Relaxed structures: amorphous Si0.7Sn0.3O2 on 4H-SiC

The learned potential PET-MAD made the insulator by melting and quenching. DFT then relaxed each cell, the stacks only partly.

A periodic stack with two interfaces, and hydrogen caps where the channel is cut (C120H24O84Si145Sn11), relaxed in r2SCAN:
384
Lattice="9.2284 5.328 0 -9.2284 5.328 0 0 0 46.9174" pbc="T T T"
Si -1.526 2.65 0.031
Si 1.509 2.658 0.047
Si 1.512 7.937 -0.002
Si 4.548 2.653 0.059
Si -3.055 5.279 0.053
Si -0.02 5.302 0.137
C 1.577 9.743 0.547
C -0.009 1.745 0.637
C -4.592 4.37 0.593
C 4.586 4.438 0.576
C 6.182 7.024 0.565
C -3.11 7.082 0.603
C 3.078 7.093 0.617
C -1.518 9.727 0.587
C -1.546 4.404 0.73
C 1.54 4.428 0.653
C -6.18 7.079 0.662
C -0.019 7.087 0.663
Si -0.005 1.769 2.52
Si -7.68 4.434 2.487
Si -4.612 4.422 2.506
Si 1.544 4.438 2.531
Si 4.608 4.446 2.494
Si -6.159 7.099 2.534
Si -3.08 7.1 2.509
Si -0.006 7.106 2.531
Si 3.078 7.103 2.506
Si 6.161 7.083 2.489
Si -1.535 9.763 2.49
Si -1.542 4.431 2.565
C -1.538 0.888 3.142
C 1.538 0.888 3.142
C -6.152 3.552 3.142
C -3.076 3.552 3.142
C 0 3.552 3.142
C 3.076 3.552 3.142
C 6.152 3.552 3.142
C -4.614 6.216 3.142
C -1.538 6.216 3.142
C 1.538 6.216 3.142
C 4.614 6.216 3.142
C 0 8.88 3.142
Si -1.538 0.888 5.036
Si 1.538 0.888 5.036
Si -6.152 3.552 5.036
Si -3.076 3.552 5.036
Si 0 3.552 5.036
Si 3.076 3.552 5.036
Si 6.152 3.552 5.036
Si -4.614 6.216 5.036
Si -1.538 6.216 5.036
Si 1.538 6.216 5.036
Si 4.614 6.216 5.036
Si 0 8.88 5.036
C -3.076 1.776 5.666
C 0 1.776 5.666
C 3.076 1.776 5.666
C -7.69 4.44 5.666
C -4.614 4.44 5.666
C -1.538 4.44 5.666
C 1.538 4.44 5.666
C 4.614 4.44 5.666
C 7.69 4.44 5.666
C -3.076 7.104 5.666
C 0 7.104 5.666
C 3.076 7.104 5.666
Si -3.076 1.776 7.554
Si 0 1.776 7.554
Si 3.076 1.776 7.554
Si -7.69 4.44 7.554
Si -4.614 4.44 7.554
Si -1.538 4.44 7.554
Si 1.538 4.44 7.554
Si 4.614 4.44 7.554
Si 7.69 4.44 7.554
Si -3.076 7.104 7.554
Si 0 7.104 7.554
Si 3.076 7.104 7.554
C 0 0 8.178
C -4.614 2.664 8.178
C -1.538 2.664 8.178
C 1.538 2.664 8.178
C 4.614 2.664 8.178
C -6.152 5.328 8.178
C -3.076 5.328 8.178
C 0 5.328 8.178
C 3.076 5.328 8.178
C 6.152 5.328 8.178
C -1.538 7.992 8.178
C 1.538 7.992 8.178
Si 0 0 10.071
Si -4.614 2.664 10.071
Si -1.538 2.664 10.071
Si 1.538 2.664 10.071
Si 4.614 2.664 10.071
Si -6.152 5.328 10.071
Si -3.076 5.328 10.071
Si 0 5.328 10.071
Si 3.076 5.328 10.071
Si 6.152 5.328 10.071
Si -1.538 7.992 10.071
Si 1.538 7.992 10.071
C -3.076 1.776 10.702
C 0 1.776 10.702
C 3.076 1.776 10.702
C -7.69 4.44 10.702
C -4.614 4.44 10.702
C -1.538 4.44 10.702
C 1.538 4.44 10.702
C 4.614 4.44 10.702
C 7.69 4.44 10.702
C -3.076 7.104 10.702
C 0 7.104 10.702
C 3.076 7.104 10.702
H -3.076 1.776 11.772
H 0 1.776 11.772
H 3.076 1.776 11.772
H -7.69 4.44 11.772
H -4.614 4.44 11.772
H -1.538 4.44 11.772
H 1.538 4.44 11.772
H 4.614 4.44 11.772
H 7.69 4.44 11.772
H -3.076 7.104 11.772
H 0 7.104 11.772
H 3.076 7.104 11.772
H -3.076 1.776 15.632
H 0 1.776 15.632
H 3.076 1.776 15.632
H -7.69 4.44 15.632
H -4.614 4.44 15.632
H -1.538 4.44 15.632
H 1.538 4.44 15.632
H 4.614 4.44 15.632
H 7.69 4.44 15.632
H -3.076 7.104 15.632
H 0 7.104 15.632
H 3.076 7.104 15.632
C -3.076 1.776 16.702
C 0 1.776 16.702
C 3.076 1.776 16.702
C -7.69 4.44 16.702
C -4.614 4.44 16.702
C -1.538 4.44 16.702
C 1.538 4.44 16.702
C 4.614 4.44 16.702
C 7.69 4.44 16.702
C -3.076 7.104 16.702
C 0 7.104 16.702
C 3.076 7.104 16.702
Si 0 0 17.333
Si -4.614 2.664 17.333
Si -1.538 2.664 17.333
Si 1.538 2.664 17.333
Si 4.614 2.664 17.333
Si -6.152 5.328 17.333
Si -3.076 5.328 17.333
Si 0 5.328 17.333
Si 3.076 5.328 17.333
Si 6.152 5.328 17.333
Si -1.538 7.992 17.333
Si 1.538 7.992 17.333
C 0 0 19.227
C -4.614 2.664 19.227
C -1.538 2.664 19.227
C 1.538 2.664 19.227
C 4.614 2.664 19.227
C -6.152 5.328 19.227
C -3.076 5.328 19.227
C 0 5.328 19.227
C 3.076 5.328 19.227
C 6.152 5.328 19.227
C -1.538 7.992 19.227
C 1.538 7.992 19.227
Si -3.076 1.776 19.85
Si 0 1.776 19.85
Si 3.076 1.776 19.85
Si -7.69 4.44 19.85
Si -4.614 4.44 19.85
Si -1.538 4.44 19.85
Si 1.538 4.44 19.85
Si 4.614 4.44 19.85
Si 7.69 4.44 19.85
Si -3.076 7.104 19.85
Si 0 7.104 19.85
Si 3.076 7.104 19.85
C -3.076 1.776 21.738
C 0 1.776 21.738
C 3.076 1.776 21.738
C -7.69 4.44 21.738
C -4.614 4.44 21.738
C -1.538 4.44 21.738
C 1.538 4.44 21.738
C 4.614 4.44 21.738
C 7.69 4.44 21.738
C -3.076 7.104 21.738
C 0 7.104 21.738
C 3.076 7.104 21.738
Si -1.538 0.888 22.369
Si 1.538 0.888 22.369
Si -6.152 3.552 22.369
Si -3.076 3.552 22.369
Si 0 3.552 22.369
Si 3.076 3.552 22.369
Si 6.152 3.552 22.369
Si -4.614 6.216 22.369
Si -1.538 6.216 22.369
Si 1.538 6.216 22.369
Si 4.614 6.216 22.369
Si 0 8.88 22.369
C -1.538 0.888 24.262
C 1.538 0.888 24.262
C -6.152 3.552 24.262
C -3.076 3.552 24.262
C 0 3.552 24.262
C 3.076 3.552 24.262
C 6.152 3.552 24.262
C -4.614 6.216 24.262
C -1.538 6.216 24.262
C 1.538 6.216 24.262
C 4.614 6.216 24.262
C 0 8.88 24.262
Si -3.079 1.79 24.851
Si 0.009 1.776 24.899
Si 3.068 1.796 24.927
Si -7.686 4.443 24.895
Si -1.53 4.435 24.915
Si 1.539 4.439 24.921
Si 4.604 4.442 24.861
Si -4.602 4.451 24.894
Si -3.079 7.099 24.895
Si 0.002 7.116 24.91
Si 3.073 7.104 24.887
Si -1.541 9.764 24.875
C -3.094 1.826 26.705
C 4.591 4.467 26.721
C 0.012 1.768 26.775
C -1.499 4.433 26.816
C 7.664 4.449 26.765
C -7.667 4.471 26.77
C -4.581 4.496 26.787
C 1.541 4.461 26.844
C -3.082 7.107 26.783
C 3.074 7.123 26.764
C 0.006 7.158 26.825
C 3.061 1.859 26.872
Si 6.11 5.382 27.231
Si -4.623 2.722 27.31
Si -1.534 2.621 27.407
Si 4.644 2.73 27.409
Si -6.131 5.394 27.39
Si 0.024 5.378 27.442
Si 3.085 5.357 27.419
Si -1.563 8.002 27.387
Si 0.005 10.639 27.382
Si 1.463 2.699 27.53
Si -3.006 5.337 27.474
Si 1.574 8.045 27.459
O 6.002 5.496 28.872
O -1.546 2.324 28.996
O -4.701 2.775 28.985
O 4.874 2.977 29.034
O -6.046 5.471 28.995
O -0.08 10.448 28.991
O -2.781 5.359 29.1
O 3.164 5.367 29.084
O 0.139 5.521 29.059
O -1.738 7.902 29.093
O 1.732 8.111 29.078
O 1.191 2.785 29.185
Sn 4.513 6.398 30.034
Si -3.069 8.361 30.018
Sn 7.697 5.846 30.101
Sn -6.257 3.919 30.158
Sn -1.278 5.96 30.335
Si 0.353 2.87 30.586
O -0.936 3.964 30.884
O 6.656 4.267 30.914
O 6.155 6.862 31.087
O -3.355 7.141 31.051
O -4.413 4.517 31.155
O -0.307 1.543 31.261
O -7.387 4.869 31.416
O 3.511 7.581 31.427
O -0.543 7.249 31.642
Sn -2.671 3.369 31.79
O 1.365 3.392 31.77
Si -3.926 5.904 31.938
O -2.452 5.3 32.371
O -5.041 6.331 32.988
Si 3.935 7.79 33.07
Sn -6.794 5.378 33.169
Si -0.246 7.535 33.191
O -3.724 2.763 33.334
Si 1.172 3.14 33.367
O 0.284 9.075 33.515
O 3.572 6.318 33.613
O 0.898 6.482 33.685
O 1.461 1.612 33.776
O -6.167 3.611 33.792
O -0.357 3.481 33.932
O 2.153 4.197 34.119
Si 2.213 5.8 34.312
O -1.528 7.407 34.25
O 7.63 5.284 35.355
Sn -0.003 9.555 35.41
Si -0.768 3.806 35.492
O -7.661 5.334 35.815
O -1.064 5.36 35.753
Si -1.328 6.939 35.816
O -2.095 2.987 35.918
O 2.35 6.212 35.875
O -0.066 7.845 36.337
O 0.525 3.432 36.398
O 4.93 5.774 36.374
Sn 6.703 6.517 36.492
O -2.507 7.281 36.895
Si 3.441 5.779 36.989
Si -7.512 5.715 37.399
O 2.929 4.309 37.47
Si 1.545 3.481 37.65
O 1.977 1.924 37.831
O -6.362 4.759 37.934
O -8.968 5.232 38.003
O 3.505 6.832 38.226
O -1.938 1.261 38.355
Si -2.611 6.73 38.441
O -4.005 5.935 38.472
O -1.299 5.783 38.618
O 0.756 4.163 38.91
Si -0.746 0.506 39.141
O 1.112 6.795 39.21
Sn -5.083 4.585 39.351
Si 0.08 5.563 39.407
Si 2.657 7.061 39.6
O -2.58 7.822 39.645
O 0.173 1.494 40.065
O 7.884 4.702 40.104
O 2.973 8.542 40.155
O -3.731 4.439 40.726
O 5.274 4.44 40.69
O 3.122 5.95 40.722
O 5.432 7.089 40.661
Si -2.489 9.049 40.698
O -0.262 5.573 40.979
O -1.618 2.996 41.133
Si 4.648 5.801 41.262
Si -0.229 2.256 41.431
Si -3.192 3.082 41.386
O 0.773 3.423 42.019
O -2.11 8.776 42.253
Si 0.142 4.904 42.366
O -0.349 1.182 42.636
O 4.867 5.867 42.899
O -3.621 3.043 42.952
O -1.235 4.66 43.205
O 1.136 5.837 43.203
O -6.545 6.761 43.234
O -3.94 6.961 43.356
O 3.049 7.519 43.41
Si 4.627 7.322 43.693
Sn -2.925 8.588 44.032
Sn 0.91 1.328 44.088
Si -5.276 6.744 44.244
Si 2.029 6.607 44.294
Si -1.476 4.479 44.772
O 6.152 4.944 45.168
O 2.828 5.516 45.24
O 1.457 2.724 45.337
O 4.373 2.673 45.314
O -1.445 2.91 45.293
O -2.855 5.138 45.333
O -9.131 5.331 45.258
O -5.762 5.541 45.282
O 4.798 7.635 45.268
O 1.381 7.71 45.296
O -1.579 7.857 45.256
O -0.191 5.229 45.437
Si 6.168 5.217 46.796
Si -6.077 5.324 46.904
Si 3.029 5.338 46.878
Si -1.544 7.946 46.884
Si 4.649 7.896 46.882
Si 0.021 10.63 46.892

A periodic stack with two interfaces, and hydrogen caps where the channel is cut (C120H24O84Si145Sn11), relaxed in r2SCAN:
384
Lattice="9.2284 5.328 0 -9.2284 5.328 0 0 0 48.0112" pbc="T T T"
Si -1.507 2.672 0.044
Si -1.561 7.999 0.01
Si -6.168 5.307 0.054
Si 6.189 5.356 0.119
C 1.506 4.423 0.438
C 0.033 1.736 0.571
C -4.63 4.393 0.63
C -1.554 4.468 0.56
C -6.115 7.097 0.643
C -3.112 7.095 0.607
C 0.004 7.115 0.613
C 3.109 7.083 0.598
C -3.039 1.79 0.734
C 4.622 4.466 0.674
C -1.537 9.74 0.674
C 1.544 9.749 0.689
Si 1.525 4.44 2.431
Si 0.01 1.768 2.478
Si 3.083 1.781 2.508
Si -4.617 4.431 2.507
Si 4.614 4.449 2.525
Si -1.539 4.455 2.474
Si -3.087 7.106 2.495
Si 0.003 7.108 2.49
Si 3.084 7.104 2.489
Si -1.533 9.766 2.526
Si 1.535 9.769 2.526
Si -3.074 1.786 2.554
C -1.538 0.888 3.142
C 1.538 0.888 3.142
C -6.152 3.552 3.142
C -3.076 3.552 3.142
C 0 3.552 3.142
C 3.076 3.552 3.142
C 6.152 3.552 3.142
C -4.614 6.216 3.142
C -1.538 6.216 3.142
C 1.538 6.216 3.142
C 4.614 6.216 3.142
C 0 8.88 3.142
Si -1.538 0.888 5.036
Si 1.538 0.888 5.036
Si -6.152 3.552 5.036
Si -3.076 3.552 5.036
Si 0 3.552 5.036
Si 3.076 3.552 5.036
Si 6.152 3.552 5.036
Si -4.614 6.216 5.036
Si -1.538 6.216 5.036
Si 1.538 6.216 5.036
Si 4.614 6.216 5.036
Si 0 8.88 5.036
C -3.076 1.776 5.666
C 0 1.776 5.666
C 3.076 1.776 5.666
C -7.69 4.44 5.666
C -4.614 4.44 5.666
C -1.538 4.44 5.666
C 1.538 4.44 5.666
C 4.614 4.44 5.666
C 7.69 4.44 5.666
C -3.076 7.104 5.666
C 0 7.104 5.666
C 3.076 7.104 5.666
Si -3.076 1.776 7.554
Si 0 1.776 7.554
Si 3.076 1.776 7.554
Si -7.69 4.44 7.554
Si -4.614 4.44 7.554
Si -1.538 4.44 7.554
Si 1.538 4.44 7.554
Si 4.614 4.44 7.554
Si 7.69 4.44 7.554
Si -3.076 7.104 7.554
Si 0 7.104 7.554
Si 3.076 7.104 7.554
C 0 0 8.178
C -4.614 2.664 8.178
C -1.538 2.664 8.178
C 1.538 2.664 8.178
C 4.614 2.664 8.178
C -6.152 5.328 8.178
C -3.076 5.328 8.178
C 0 5.328 8.178
C 3.076 5.328 8.178
C 6.152 5.328 8.178
C -1.538 7.992 8.178
C 1.538 7.992 8.178
Si 0 0 10.071
Si -4.614 2.664 10.071
Si -1.538 2.664 10.071
Si 1.538 2.664 10.071
Si 4.614 2.664 10.071
Si -6.152 5.328 10.071
Si -3.076 5.328 10.071
Si 0 5.328 10.071
Si 3.076 5.328 10.071
Si 6.152 5.328 10.071
Si -1.538 7.992 10.071
Si 1.538 7.992 10.071
C -3.076 1.776 10.702
C 0 1.776 10.702
C 3.076 1.776 10.702
C -7.69 4.44 10.702
C -4.614 4.44 10.702
C -1.538 4.44 10.702
C 1.538 4.44 10.702
C 4.614 4.44 10.702
C 7.69 4.44 10.702
C -3.076 7.104 10.702
C 0 7.104 10.702
C 3.076 7.104 10.702
H -3.076 1.776 11.772
H 0 1.776 11.772
H 3.076 1.776 11.772
H -7.69 4.44 11.772
H -4.614 4.44 11.772
H -1.538 4.44 11.772
H 1.538 4.44 11.772
H 4.614 4.44 11.772
H 7.69 4.44 11.772
H -3.076 7.104 11.772
H 0 7.104 11.772
H 3.076 7.104 11.772
H -3.076 1.776 15.632
H 0 1.776 15.632
H 3.076 1.776 15.632
H -7.69 4.44 15.632
H -4.614 4.44 15.632
H -1.538 4.44 15.632
H 1.538 4.44 15.632
H 4.614 4.44 15.632
H 7.69 4.44 15.632
H -3.076 7.104 15.632
H 0 7.104 15.632
H 3.076 7.104 15.632
C -3.076 1.776 16.702
C 0 1.776 16.702
C 3.076 1.776 16.702
C -7.69 4.44 16.702
C -4.614 4.44 16.702
C -1.538 4.44 16.702
C 1.538 4.44 16.702
C 4.614 4.44 16.702
C 7.69 4.44 16.702
C -3.076 7.104 16.702
C 0 7.104 16.702
C 3.076 7.104 16.702
Si 0 0 17.333
Si -4.614 2.664 17.333
Si -1.538 2.664 17.333
Si 1.538 2.664 17.333
Si 4.614 2.664 17.333
Si -6.152 5.328 17.333
Si -3.076 5.328 17.333
Si 0 5.328 17.333
Si 3.076 5.328 17.333
Si 6.152 5.328 17.333
Si -1.538 7.992 17.333
Si 1.538 7.992 17.333
C 0 0 19.227
C -4.614 2.664 19.227
C -1.538 2.664 19.227
C 1.538 2.664 19.227
C 4.614 2.664 19.227
C -6.152 5.328 19.227
C -3.076 5.328 19.227
C 0 5.328 19.227
C 3.076 5.328 19.227
C 6.152 5.328 19.227
C -1.538 7.992 19.227
C 1.538 7.992 19.227
Si -3.076 1.776 19.85
Si 0 1.776 19.85
Si 3.076 1.776 19.85
Si -7.69 4.44 19.85
Si -4.614 4.44 19.85
Si -1.538 4.44 19.85
Si 1.538 4.44 19.85
Si 4.614 4.44 19.85
Si 7.69 4.44 19.85
Si -3.076 7.104 19.85
Si 0 7.104 19.85
Si 3.076 7.104 19.85
C -3.076 1.776 21.738
C 0 1.776 21.738
C 3.076 1.776 21.738
C -7.69 4.44 21.738
C -4.614 4.44 21.738
C -1.538 4.44 21.738
C 1.538 4.44 21.738
C 4.614 4.44 21.738
C 7.69 4.44 21.738
C -3.076 7.104 21.738
C 0 7.104 21.738
C 3.076 7.104 21.738
Si -1.538 0.888 22.369
Si 1.538 0.888 22.369
Si -6.152 3.552 22.369
Si -3.076 3.552 22.369
Si 0 3.552 22.369
Si 3.076 3.552 22.369
Si 6.152 3.552 22.369
Si -4.614 6.216 22.369
Si -1.538 6.216 22.369
Si 1.538 6.216 22.369
Si 4.614 6.216 22.369
Si 0 8.88 22.369
C -1.538 0.888 24.262
C 1.538 0.888 24.262
C -6.152 3.552 24.262
C -3.076 3.552 24.262
C 0 3.552 24.262
C 3.076 3.552 24.262
C 6.152 3.552 24.262
C -4.614 6.216 24.262
C -1.538 6.216 24.262
C 1.538 6.216 24.262
C 4.614 6.216 24.262
C 0 8.88 24.262
Si -3.078 1.78 24.921
Si 0 1.782 24.91
Si 3.076 1.782 24.903
Si -4.614 4.444 24.892
Si -1.53 4.447 24.888
Si 1.538 4.443 24.922
Si 4.615 4.435 24.906
Si 7.686 4.452 24.919
Si -3.075 7.101 24.891
Si 0.001 7.11 24.862
Si 3.07 7.105 24.909
Si 1.534 9.768 24.899
C -0.003 7.123 26.692
C -3.089 1.789 26.829
C -0.006 1.79 26.789
C 3.079 1.779 26.774
C -4.61 4.444 26.761
C 1.538 4.448 26.839
C 4.615 4.408 26.781
C -1.51 4.454 26.75
C 7.668 4.466 26.826
C -3.064 7.082 26.765
C 3.056 7.095 26.8
C 1.525 9.761 26.764
Si -4.658 2.693 27.419
Si -1.528 2.7 27.412
Si -6.156 5.325 27.386
Si -3.056 5.309 27.387
Si 3.097 5.316 27.441
Si 0.004 5.393 27.402
Si -4.591 7.948 27.428
Si -1.535 8 27.35
Si 1.504 8.001 27.409
Si 0.004 0.023 27.459
Si 1.544 2.667 27.46
Si 6.109 5.337 27.467
O -1.546 2.892 29.04
O -2.95 5.142 29.006
O -6.184 5.281 28.984
O -0.021 5.681 29.024
O -4.422 7.785 29.029
O -1.39 7.919 28.963
O 1.27 7.908 29.04
O 4.403 8.082 29.019
O 0.082 0.095 29.062
O 1.588 2.61 29.081
O 3.256 5.265 29.063
O 5.882 5.338 29.091
Si -0.09 7.217 29.668
Si -2.197 4.056 29.975
Si 4.553 5.27 30.07
Sn -7.572 6.207 30.056
Si -4.365 7.762 30.668
Si 4.418 8.093 30.651
O -3.338 3.408 30.969
O 4.585 3.989 31.034
O -1.288 4.726 31.096
O 4.45 6.53 31.058
O -5.549 6.794 31.188
O -0.295 7.461 31.238
O -2.946 7.335 31.329
O -5.924 3.558 31.443
O -7.816 5.601 31.84
Si -1.595 7.544 32.25
Sn -5.947 5.236 32.53
Sn -2.346 4.664 32.788
O -1.653 8.951 33.048
O -4.146 5.064 33.286
O -1.495 6.362 33.347
O -1.681 2.991 33.432
O 5.298 4.341 34.216
Si 6.938 4.399 34.322
O -6.618 5.616 34.323
O 0.54 1.987 34.383
O 7.529 5.885 34.363
O 2.974 2.93 34.499
Si -1.062 2.037 34.55
Si 2.02 1.645 34.911
Si 4.123 3.802 35.21
Sn 1.328 5.948 35.674
O -1.904 8.99 35.744
O 2.498 7.58 35.778
O -1.376 2.682 36.008
O 3.415 5.048 36.016
O 4.887 2.927 36.354
O 1.998 1.502 36.524
O 5.651 6.812 36.658
Si -2.88 8.604 36.977
Si -2.337 2.305 37.249
Si 2.337 8.074 37.302
O -6.587 4.319 37.35
Sn 4.431 5.722 37.738
O 0.905 7.277 37.675
Si -6.968 5.825 37.763
O -2.404 7.382 37.883
O 6.107 4.5 38.048
O -2.868 3.591 38.087
O -1.454 1.475 38.321
O 3.37 7.34 38.355
O -0.831 5.166 38.525
O -8.355 5.598 38.531
O 3.169 4.465 38.703
O -5.851 6.517 38.707
Si -2.147 4.498 39.201
Si -0.309 0.97 39.324
Sn 0.356 6.464 39.492
Si -2.607 7.142 39.485
Sn 3.441 2.841 39.709
O -3.189 5.662 39.685
O 5.125 6.255 39.699
O 0.351 2.203 40.145
O -3.694 8.262 40.114
O -1.227 7.446 40.229
Sn 6.361 4.838 40.28
O 8.25 5.172 40.264
O 1.62 7.534 40.508
O -1.69 3.735 40.581
O 0.854 4.767 40.571
Sn 3.484 7.044 40.63
Si -0.135 3.517 40.984
O 2.945 2.509 41.518
O -5.045 3.307 41.56
O 3.397 5.351 41.715
O 6.23 5.3 42.158
Sn 2.165 4.043 42.478
O 0.273 3.42 42.558
Si -5.149 3.26 43.19
Si 5.574 5.889 43.47
O 4.428 7.024 43.494
O 2.595 8.778 43.734
O -4.057 4.277 43.904
O 2.704 3.625 44.338
O -7.722 5.796 44.345
O 6.719 6.72 44.308
O -0.143 7.798 44.344
O 5.059 4.651 44.375
O -2.354 6.329 44.387
O -5.129 6.535 44.639
Si -3.774 5.611 44.781
Sn 1.112 9.229 44.945
Si 3.881 4.136 45.321
Si -6.635 6.441 45.322
Si -1.103 6.91 45.277
Si -2.828 1.699 45.833
O -0.368 5.708 46.22
O 1.845 2.254 46.305
O 3.264 5.278 46.326
O -4.21 2.466 46.373
O -1.599 2.575 46.435
O 4.497 3.017 46.387
O -3.439 5.293 46.364
O -1.698 7.923 46.419
O 1.713 7.999 46.409
O 0.016 10.269 46.383
O -6.278 5.263 46.452
O 6.311 5.549 46.536
Si -0.07 5.416 47.823
Si 1.589 2.583 47.888
Si 3.102 5.335 47.941
Si 0.006 10.576 47.945
Si 4.608 2.738 47.993
Si -3.156 5.327 47.951
Si 1.572 8.011 47.992
Si 4.675 7.955 47.978
